Relaxed structures from a DFT study of an O vacancy near the interface of amorphous Al2O3 on amorphous InGaZn4O7

They can include metastable forms and reference structures, such as a clean host or a free molecule. Learned potentials proposed many of the starting structures, and made any amorphous part.

A periodic cell (Al104Ga22In22O309Zn88, charge +2), relaxed in HSE06:
545
Lattice="11 11 0 -11 11 0 0 0 25.5228" pbc="T T T"
Zn 3.574 4.389 0.04
Al -7.378 12.347 0.041
Al 3.623 12.349 0.028
Zn 3.576 15.387 0.035
Zn 0.558 1.334 0.185
O -2.438 7.761 0.169
Zn 0.562 12.346 0.171
O -5.481 14.878 0.155
O 5.524 14.883 0.161
O -2.429 18.764 0.17
Al -0.306 4.584 0.341
Al -0.303 15.59 0.326
Zn 2.254 17.967 0.345
Zn 2.242 6.982 0.372
Zn -0.483 7.908 0.416
Zn -5.905 8.638 0.368
Zn 5.098 8.645 0.372
Zn -0.472 18.908 0.416
Ga -4.356 11.5 0.498
Ga 6.648 11.5 0.494
O -4.001 9.73 0.571
O 7.007 9.732 0.569
In -3.423 5.828 0.66
In -3.416 16.829 0.657
O -7.794 8.837 0.766
O 3.209 8.848 0.77
O 3.002 5.612 1.422
O -4.979 7.203 1.417
O 6.023 7.205 1.412
Zn -2.375 13.301 1.4
Zn 8.624 13.297 1.41
O 3.006 16.612 1.419
O -7.036 12.861 1.698
O 3.964 12.871 1.684
O -0.562 1.554 1.828
O -0.56 12.565 1.812
O -3.221 14.982 2.049
O -3.221 3.983 2.06
O -0.126 4.477 2.125
O 0.881 7.603 2.09
In -3.252 8.452 2.106
In 7.756 8.45 2.103
O -4.123 12.361 2.103
O 6.873 12.364 2.099
O -0.124 15.48 2.11
O 0.878 18.601 2.086
In -5.265 14.194 2.246
In 5.729 14.199 2.252
Zn 4.474 6.524 2.361
Zn 4.469 17.526 2.37
O -2.331 17.586 2.549
Zn 1.37 5.7 2.567
O -2.326 6.595 2.554
Zn -8.624 8.893 2.601
Zn 2.378 8.903 2.6
Zn 1.373 16.701 2.56
Zn -0.299 10.902 2.757
Zn 10.716 10.893 2.784
O -1.459 9.362 2.932
O -9.311 10.68 3.047
O 1.681 10.692 3.03
Ga 3.067 11.971 3.033
O -1.455 20.351 2.951
Ga -7.932 11.957 3.051
Zn 0.341 13.796 3.149
Zn 0.342 2.789 3.155
O -6.105 15.875 3.285
O 4.886 15.878 3.299
Zn -0.51 7.693 3.519
Zn -0.501 18.684 3.52
In -2.052 4.826 3.632
O -7.192 7.915 3.618
O 3.806 7.912 3.606
O -4.035 9.586 3.632
O 6.968 9.575 3.63
In -2.052 15.819 3.625
O 2.184 2.437 3.81
O 4.401 11.014 3.836
Zn 6.313 11.634 3.839
O 2.184 13.445 3.795
O -6.591 11.01 3.855
Zn -4.684 11.643 3.851
O 1.976 5.453 4.439
Zn 5.297 8.936 4.421
Zn -5.709 8.953 4.438
O -5.463 13.542 4.359
O 5.534 13.539 4.354
O 1.965 16.461 4.438
In 3.475 3.852 4.593
Ga -2.352 10.013 4.58
Ga 8.654 9.992 4.592
In 3.452 14.862 4.612
O -0.784 3.391 4.693
O -0.782 14.401 4.682
Zn -5.235 5.727 4.822
O 0.942 8.399 4.85
O 10.291 11.149 4.78
O -0.72 11.165 4.765
Zn -5.221 16.711 4.814
O 0.941 19.38 4.852
O -1.025 6.309 5.018
O -1.036 17.314 5.018
Zn 2.619 7.307 5.054
Zn -9.94 10.329 5.133
Zn 1.063 10.358 5.071
Zn 2.623 18.306 5.072
O -3.411 5.02 5.278
O 7.681 11.416 5.333
O -3.408 15.999 5.272
O -3.325 11.419 5.361
O 6.366 7.36 5.544
O -4.643 7.371 5.555
In 0.4 4.835 5.723
Zn -6.727 11.472 5.739
Zn 4.257 11.466 5.721
In 0.392 15.834 5.729
O -2.061 8.629 5.761
O -2.071 19.632 5.811
Ga -2.865 6.872 5.895
Zn -1.583 12.534 5.932
Zn 9.415 12.538 5.896
Ga -2.858 17.847 5.891
O -6.353 15.64 6.062
O 4.641 15.648 6.072
O -5.907 9.738 6.212
O 5.09 9.736 6.181
O -8.587 11.22 6.215
O 2.395 11.208 6.2
In -4.548 14.213 6.178
In 6.441 14.234 6.156
In -0.239 7.967 6.564
In -0.23 18.948 6.574
O 1.79 3.58 6.701
O 1.793 14.576 6.677
O 3.258 7.715 6.827
O 3.251 18.718 6.848
Zn -4.354 10.788 6.922
Zn 6.638 10.795 6.879
Zn 1.494 1.67 6.965
O -5.621 12.454 7.04
O 5.378 12.454 7.024
Zn 1.502 12.655 7.014
O 8.172 13.433 7.117
Zn -5.683 8.11 7.214
Zn 5.318 8.113 7.195
O -2.809 13.453 7.151
O 0.561 6.173 7.401
Zn 2.759 9.575 7.424
O 0.561 17.163 7.414
Zn -8.219 9.58 7.459
O 0.769 20.431 7.535
O -0.296 1.462 7.589
O 0.764 9.387 7.601
O -0.305 12.451 7.604
O -2.285 6.918 7.728
O -2.283 17.861 7.72
Zn 4.687 5.125 7.933
Zn 4.668 16.106 7.963
Zn 2.314 6.801 8.207
O -4.756 15.034 8.191
O 6.244 15.033 8.182
Zn 2.318 17.796 8.242
O 6.776 9.668 8.437
Zn -1.324 2.847 8.479
Ga 1.946 3.825 8.544
O -5.413 6.753 8.537
O 5.604 6.756 8.522
O -4.199 9.655 8.476
Ga 1.96 14.827 8.526
Zn 0.041 10.818 8.642
Zn -6.775 12.188 8.584
Zn 4.212 12.173 8.559
Zn -1.298 13.849 8.555
Zn 0.062 21.826 8.637
Zn 6.935 13.311 8.73
Zn -3.71 5.663 8.752
Zn -4.009 13.356 8.798
Zn -3.686 16.607 8.814
Zn -0.766 5.745 8.894
O -7.17 10.312 8.945
O 3.834 10.289 8.9
O 2.552 13.117 8.905
Zn -0.747 16.716 8.949
O -8.423 13.152 8.989
O 3.117 5.119 9.094
In 8.318 8.485 9.065
O 3.108 16.112 9.117
O -2.225 4.479 9.228
In -2.655 8.502 9.191
O 0.375 4.04 9.43
O 0.394 15.007 9.431
O -2.206 15.459 9.355
O 9.493 10.098 9.65
O -1.465 10.116 9.746
O 2.371 7.714 9.856
O -5.324 12.409 9.949
O 5.669 12.382 9.923
O 2.398 18.725 9.877
O 8.542 13.039 10.05
Zn -5.293 10.231 10.091
Zn 5.7 10.235 10.058
O -2.441 13.034 10.098
O -0.616 7.099 10.276
O -9.857 10.958 10.283
O 1.19 10.976 10.258
O -0.519 18.114 10.272
O -3.465 7.066 10.442
Zn -5.47 7.278 10.401
Zn 5.558 7.291 10.375
O -3.447 18.098 10.399
In -8.157 9.62 10.708
In 2.86 9.61 10.66
Ga 8.526 11.335 10.725
Ga -2.44 11.363 10.832
Ga -2.625 3.728 10.918
Ga 1.033 7.29 10.984
In -8.883 12.679 11.014
In 2.152 12.7 10.989
Zn 3.523 5.158 11.078
Ga -2.57 14.683 11.113
Ga 1.121 18.243 11.068
O -6.241 8.848 11.247
O 4.768 8.848 11.208
Zn 3.462 16.086 11.207
Zn -0.263 20.879 11.345
Zn 0.343 4.39 11.382
Zn -0.163 10.056 11.406
O -3.805 10.342 11.37
O 7.151 10.396 11.366
Ga 5.397 13.415 11.403
Ga -5.568 13.469 11.405
O 6.615 14.823 11.398
O -4.387 14.902 11.357
Zn 0.399 15.396 11.395
O 3.714 14.163 11.515
O -7.247 14.268 11.654
Zn -1.998 17.958 11.706
O -1.481 4.867 11.812
Zn -2.049 6.901 11.809
O 3.464 11.292 11.833
O -6.077 6.132 11.94
O 4.944 6.158 11.928
O -7.554 11.338 11.867
O -1.404 15.941 11.861
O 1.672 5.783 11.989
O 1.173 8.798 12.021
O 1.199 19.8 12.04
O 9.715 11.35 12.117
O 1.718 16.755 12.067
O 0.678 2.647 12.163
O -1.254 11.392 12.234
O 0.701 13.639 12.153
O -1.577 19.641 12.653
Zn -4.624 5.234 12.791
O -1.608 8.53 12.821
Zn -4.514 16.321 12.756
Zn 4.798 7.901 12.947
O -2.565 13.652 12.918
Ga -0.826 1.824 13.038
Zn -6.269 7.856 12.969
Zn -3.206 9.613 13.046
Zn 7.777 9.617 13.019
O -2.469 2.703 13.116
O -5.376 12.624 13.133
O 5.619 12.576 13.145
Ga -0.841 12.981 13.146
Al 4.08 11.51 13.438
Al -6.916 11.612 13.465
O -3.054 6.129 13.647
O -3.012 17.238 13.631
Zn -1.841 4.643 13.741
Zn 0.09 8.608 13.686
Zn 0.05 19.577 13.694
Al 2.04 6.13 13.753
O 3.078 7.546 13.825
Zn -6.824 14.439 13.757
Zn -1.326 16.311 13.81
O 3.02 18.562 13.891
Al 2.042 17.079 14.037
O -4.671 8.329 14.107
O 6.374 8.388 14.082
Ga -3.947 13.458 14.12
Zn 1.553 13.712 14.139
Zn 4.305 14.232 14.104
Zn 1.456 2.768 14.207
O -7.845 12.834 14.237
Ga 7.077 13.289 14.182
O 2.741 15.431 14.243
O 3.163 12.661 14.284
O -4.929 15.095 14.307
O 0.256 17.678 14.263
O 0.119 1.285 14.449
O 2.643 4.597 14.389
O 4.212 9.978 14.384
O -6.785 10.058 14.377
O 0.179 12.271 14.44
O -0.451 14.757 14.397
O 6.197 14.998 14.367
O -0.293 3.957 14.482
O 0.582 6.793 14.538
O -3.789 10.647 14.616
O 7.223 10.702 14.615
O 1.267 9.673 14.849
O 1.245 20.672 14.828
Al -3.472 7.291 14.944
Al 2.845 8.879 14.947
Al -8.14 8.956 14.952
Al -3.46 18.327 14.974
Al -5.205 9.771 15.262
Al 5.802 9.797 15.254
Al -10.653 11.015 15.567
Al 0.368 11.026 15.573
O -1.938 7.848 15.838
O -3.253 12.929 15.775
O -1.311 10.46 15.949
O 7.802 12.87 15.851
O -2.025 18.827 15.886
Al -0.362 6.973 15.97
O 9.713 10.405 15.979
Al -2.903 11.231 15.983
Al 8.13 11.162 16.035
Al -5.12 15.799 16.041
O 4.363 16.673 16.015
O 1.882 17.018 16.008
O 4.255 5.694 16.054
Al -0.222 14.778 16.112
Al 5.906 15.765 16.071
Al 0.258 17.701 16.081
Al -0.185 3.89 16.192
Al 3.142 4.259 16.202
O -4.192 6.383 16.228
O -6.353 14.244 16.235
O 4.589 14.229 16.182
Al 2.982 15.421 16.159
O -4.319 17.422 16.185
O 1.536 3.301 16.314
O 1.503 14.257 16.268
O 3.042 8.225 16.566
O -7.812 8.437 16.59
O -5.642 11.162 16.581
O 5.338 11.176 16.567
O -0.842 16.432 16.609
O -0.873 5.497 16.711
O -4.581 8.903 16.7
O 6.31 8.905 16.698
O -3.581 15.217 16.947
O -3.594 4.169 16.999
Al -1.342 9.091 17.04
Al -1.274 19.941 16.983
O 0.227 8.229 17.1
O -10.101 11.575 17.053
O 0.864 11.56 17.09
Al 4.846 12.782 17.149
O 0.342 19.195 17.056
Al -6.113 12.768 17.168
O -1.166 13.911 17.246
O -1.139 2.977 17.277
Al 3.504 17.479 17.401
Al 3.582 6.507 17.509
Al 1.62 13.003 17.545
Al -3.029 13.589 17.525
Al 1.62 2.005 17.566
Al -2.434 5.318 17.643
Al 7.965 13.549 17.553
Al -2.378 16.354 17.57
O -3.24 11.008 17.73
Al -4.582 7.447 17.794
Al 6.434 7.448 17.783
O 7.73 10.951 17.761
Al 1.932 19.656 17.834
O 2.923 4.81 17.893
Al 1.838 8.602 17.858
O -7.703 12.54 17.947
O 3.28 12.517 17.95
O 3.075 15.719 17.941
Al -4.892 10.239 17.992
Al 6.069 10.231 17.99
O 6.177 13.346 18.234
O -4.789 13.367 18.232
O -5.981 6.555 18.432
O 5.066 6.513 18.476
O -3.19 17.597 18.529
O -3.218 6.594 18.579
O 2.42 18.195 18.62
O 2.412 7.183 18.66
O -1.555 9.459 18.731
O -1.495 20.42 18.679
O -8.787 10.047 18.832
O 2.209 10.011 18.811
O 1.091 13.947 18.93
O 1.103 2.949 18.953
Al -0.8 3.067 19.138
O -5.022 8.816 19.074
O 5.96 8.794 19.075
O -2.207 12.923 19.089
O 8.818 12.87 19.059
Al -0.789 14.077 19.117
O -1.813 15.58 19.12
O -1.858 4.553 19.186
Al 8.944 11.113 19.249
Al 3.322 11.309 19.242
O -5.896 11.149 19.32
O 5.084 11.121 19.325
Al -2.062 11.176 19.277
Al -7.66 11.332 19.253
Al 2.49 4.21 19.498
Al 2.513 15.19 19.497
Al -5.235 14.117 19.744
Al 5.733 14.108 19.741
O -4.557 4.702 20.074
O 1.126 5.295 20.101
Al -5.817 5.941 20.08
Al 5.209 5.927 20.138
O 0.716 8.413 20.126
Al -1.012 8.51 20.097
O 3.942 14.113 20.111
O -7.043 14.157 20.071
O -4.52 15.705 20.082
O 1.138 16.296 20.072
Al -0.981 19.507 20.079
Al -2.848 5.635 20.206
Al -2.809 16.635 20.16
O 0.743 19.412 20.152
O 10.677 11.247 20.263
O -0.33 11.266 20.27
Al 2.036 17.958 20.334
Al 2.023 6.96 20.367
Al -9.816 10.149 20.423
Al 1.17 10.146 20.421
O -1.696 7.009 20.491
O -1.68 18.011 20.468
O 3.566 5.592 20.64
Al -5.949 8.644 20.575
Al 5.04 8.643 20.582
O -3.25 10.828 20.573
O 7.754 10.804 20.563
O 3.567 16.583 20.636
O -8.548 11.426 20.784
O 2.445 11.4 20.776
Al 6.104 11.347 20.867
Al -4.9 11.362 20.884
O -0.46 3.008 20.96
O -7.678 8.334 20.972
O 3.309 8.334 20.985
O -0.463 14.032 20.951
O -5.135 7.159 21.189
O 5.861 7.168 21.213
O -5.12 13.083 21.157
O 5.901 13.069 21.153
Al 0.575 4.339 21.442
Al 0.575 15.366 21.427
Al -0.248 1.404 21.683
O -1.476 9.201 21.668
O -5.707 9.993 21.658
O 5.295 9.989 21.661
Al -0.253 12.434 21.68
O -1.475 20.192 21.652
Al -6.78 13.657 21.838
Al 4.251 13.635 21.853
O 2.212 3.745 22.04
O 2.193 14.762 22.041
O -2.619 16.557 22.028
O -2.628 5.553 22.058
O 1.841 17.641 22.136
O 1.836 6.643 22.154
Al -1.975 7.295 22.219
Al -2.597 10.496 22.241
Al 8.405 10.484 22.233
Al -1.972 18.303 22.197
O -10.055 10.092 22.354
O 0.949 10.069 22.352
Al 3.286 5.342 22.523
O -1.764 12.135 22.532
O 9.235 12.123 22.526
Al 3.287 16.337 22.509
Al -8.646 11.326 22.579
Al 2.351 11.313 22.571
Al -8.017 8.069 22.742
Al 2.981 8.073 22.76
O 3.955 12.145 22.763
O -7.046 12.163 22.762
O -6.284 15.098 22.808
O 4.717 15.083 22.818
O 1.072 1.62 22.941
O 1.075 12.614 22.929
O -0.207 4.805 22.971
O -3.371 7.944 23.015
O 7.636 7.94 23.017
O -4.168 11.335 22.986
O 6.838 11.323 22.991
O -0.209 15.822 22.96
Al -5.024 7.219 23.089
Al 5.978 7.225 23.102
O -6.784 6.828 23.155
O 4.214 6.83 23.168
O -0.559 7.495 23.282
Al -2.038 15.59 23.341
O -0.557 18.499 23.269
Al -2.037 4.574 23.357
Al -0.386 9.315 23.373
Al -5.936 10.57 23.385
Al 5.069 10.567 23.385
O -3.44 14.389 23.395
O 7.561 14.378 23.403
Al -0.38 20.314 23.368
O 3.256 9.848 23.484
O -7.744 9.854 23.477
Al -3.105 12.671 23.546
Al 7.901 12.657 23.547
Al 0.824 17.361 23.647
Al 0.823 6.356 23.664
Al 1.65 3.263 23.78
Al 1.652 14.271 23.766
O -2.04 9.954 23.904
O 8.969 9.95 23.896
Al -4.955 15.221 23.997
Al 6.047 15.219 24
O 2.276 5.084 24.084
O -5.249 8.874 24.084
O 5.754 8.872 24.087
O 2.285 16.094 24.083
O -4.464 5.881 24.218
O 1.94 7.869 24.226
O -4.46 16.881 24.218
O 1.943 18.875 24.209
Al -3.303 8.895 24.557
Al 7.708 8.895 24.556
O -7.981 13.735 24.766
O 3.019 13.736 24.753
Al -8.876 9.574 24.998
Al 2.122 9.576 25.003
O 0.397 3.163 25.102
O -1.919 4.739 25.133
O 0.301 9.544 25.078
O -5.952 11.414 25.077
O 5.051 11.414 25.075
O 0.396 14.169 25.083
O -1.917 15.746 25.12
O 0.305 20.543 25.075
O -2.991 12.477 25.266
O 8.022 12.471 25.268
O 0.348 6.151 25.427
O 0.354 17.156 25.414
O -8.82 11.318 25.51
O 2.179 11.322 25.505
